Relaxed crystal structures

NdCdPO (R-3m), relaxed in r2SCAN:
{"group": "R-3m", "cell": {"a": 4.137, "c": 31.9}, "sites": [["Nd", "6c", 0, 0, 0.1213], ["Cd", "6c", 0, 0, 0.3025], ["P", "6c", 0, 0, 0.392], ["O", "6c", 0, 0, 0.1939]]}

NdMnPO (P4/nmm), relaxed in r2SCAN:
{"group": "P4/nmm", "origin": 2, "cell": {"a": 4.005, "c": 8.731}, "sites": [["Nd", "2c", 0.25, 0.25, 0.1366], ["Mn", "2b", 0.75, 0.25, 0.5], ["P", "2c", 0.25, 0.25, 0.6584], ["O", "2a", 0.75, 0.25, 0]]}

NdPO4 (P21/c), relaxed in r2SCAN:
{"group": "P2_1/n", "cell": {"a": 6.771, "b": 6.985, "c": 6.412, "beta": 103.66}, "sites": [["Nd", "4e", 0.2823, 0.1575, 0.0993], ["P", "4e", 0.3031, 0.1621, 0.6127], ["O", "4e", 0.2493, 0.005, 0.4407], ["O", "4e", 0.3815, 0.3323, 0.4992], ["O", "4e", 0.4725, 0.1043, 0.8082], ["O", "4e", 0.1249, 0.2123, 0.7116]]}

Nd2PO2Cl (P21/m), relaxed in r2SCAN:
{"group": "P2_1/m", "cell": {"a": 5.735, "b": 5.7, "c": 14.121, "beta": 92.2}, "sites": [["Nd", "2e", 0.9714, 0.25, 0.177], ["Nd", "2e", 0.4684, 0.75, 0.1716], ["Nd", "2e", 0.4856, 0.25, 0.3427], ["Nd", "2e", 0.9841, 0.75, 0.3423], ["O", "4f", 0.2293, -0.0027, 0.2583], ["O", "4f", 0.7244, -0.0017, 0.2572], ["Cl", "2e", 0.9926, 0.25, 0.4369], ["Cl", "2e", 0.4956, 0.75, 0.4386], ["P", "4f", 0.1932, 0.0495, 0.0017]]}

Nd4PO4Cl (P-3m1), relaxed in r2SCAN:
{"group": "P-3m1", "cell": {"a": 3.993, "c": 14.091}, "sites": [["P", "1a", 0, 0, 0], ["Cl", "1b", 0, 0, 0.5], ["Nd", "2d", "1/3", "2/3", 0.1276], ["Nd", "2d", "2/3", "1/3", 0.3448], ["O", "2d", "2/3", "1/3", 0.1893], ["O", "2d", "1/3", "2/3", 0.3236]]}

Nd4PO4I (Cmcm), relaxed in r2SCAN:
{"group": "Cmcm", "cell": {"a": 4.176, "b": 25.839, "c": 8.041}, "sites": [["I", "4a", 0, 0, 0], ["Nd", "8f", 0, 0.1815, 0.005], ["Nd", "4c", 0, 0.595, 0.25], ["Nd", "4c", 0, 0.4091, 0.25], ["P", "4c", 0, 0.7341, 0.25], ["O", "8f", 0, 0.6323, -0.0067], ["O", "4c", 0, 0.1259, 0.25], ["O", "4c", 0, 0.8717, 0.25]]}

KNdBe4P4 (P-3m1), relaxed in r2SCAN:
{"group": "P-3m1", "cell": {"a": 3.763, "c": 14.275}, "sites": [["Nd", "1a", 0, 0, 0], ["K", "1b", 0, 0, 0.5], ["P", "2d", "1/3", "2/3", 0.1327], ["P", "2d", "2/3", "1/3", 0.3326], ["Be", "2d", "2/3", "1/3", 0.1822], ["Be", "2d", "1/3", "2/3", 0.3048]]}

Nd2P2SeS (P-1), relaxed in r2SCAN:
{"group": "P-1", "cell": {"a": 5.612, "b": 5.608, "c": 17.945, "alpha": 81.48, "beta": 99.47, "gamma": 90}, "sites": [["Nd", "2i", 0.0607, 0.1812, 0.1453], ["Nd", "2i", 0.5545, 0.6861, 0.1336], ["Nd", "2i", 0.6743, 0.0868, 0.3551], ["Nd", "2i", 0.1795, 0.581, 0.3656], ["Se", "2i", 0.5838, 0.1621, 0.184], ["Se", "2i", 0.0862, 0.6599, 0.191], ["S", "2i", 0.6519, 0.6015, 0.3148], ["S", "2i", 0.1539, 0.102, 0.3161], ["P", "2i", 0.1953, 0.0462, 0.0029], ["P", "2i", 0.1953, 0.4511, 0.0029], ["P", "2i", 0.0492, 0.1925, 0.503], ["P", "2i", 0.454, 0.1925, 0.503]]}

NdThP3Se (P21/m), relaxed in r2SCAN:
{"group": "P2_1/m", "cell": {"a": 5.7, "b": 5.639, "c": 17.399, "beta": 91.19}, "sites": [["Nd", "2e", 0.0108, 0.75, 0.1097], ["Nd", "2e", 0.512, 0.25, 0.1217], ["Se", "2e", 0.5043, 0.75, 0.064], ["Se", "2e", 0.0068, 0.25, 0.0659], ["Th", "2e", 0.9912, 0.25, 0.4024], ["Th", "2e", 0.4927, 0.75, 0.3945], ["P", "2e", 0.4985, 0.25, 0.4352], ["P", "2e", 0.9976, 0.75, 0.4323], ["P", "4f", 0.1898, 0.0486, 0.2586], ["P", "4f", 0.8068, 0.9511, 0.2519]]}

NdThP3Se (P2/m), relaxed in r2SCAN:
{"group": "P2/m", "cell": {"a": 5.723, "b": 5.641, "c": 17.308, "beta": 91.07}, "sites": [["Nd", "2n", 0.2605, 0.5, 0.1089], ["Nd", "2m", 0.7613, 0, 0.122], ["Se", "2n", 0.7547, 0.5, 0.069], ["Se", "2m", 0.2544, 0, 0.0608], ["Th", "2m", 0.2422, 0, 0.4031], ["Th", "2n", 0.7429, 0.5, 0.3938], ["P", "2m", 0.7488, 0, 0.4291], ["P", "2n", 0.2501, 0.5, 0.4378], ["P", "4o", 0.4388, 0.7988, 0.2586], ["P", "4o", 0.0583, 0.7009, 0.2519]]}

NdThP3Se (P21/m), relaxed in PBEsol:
{"group": "P2_1/m", "cell": {"a": 5.621, "b": 5.565, "c": 17.017, "beta": 91.67}, "sites": [["Nd", "2e", 0.0144, 0.75, 0.1114], ["Nd", "2e", 0.5142, 0.25, 0.1226], ["Se", "2e", 0.5066, 0.75, 0.0628], ["Se", "2e", 0.0079, 0.25, 0.0659], ["Th", "2e", 0.9886, 0.25, 0.4017], ["Th", "2e", 0.4923, 0.75, 0.3926], ["P", "2e", 0.4964, 0.25, 0.435], ["P", "2e", 0.998, 0.75, 0.4311], ["P", "4f", 0.1964, 0.0445, 0.2595], ["P", "4f", 0.8021, 0.9549, 0.2532]]}
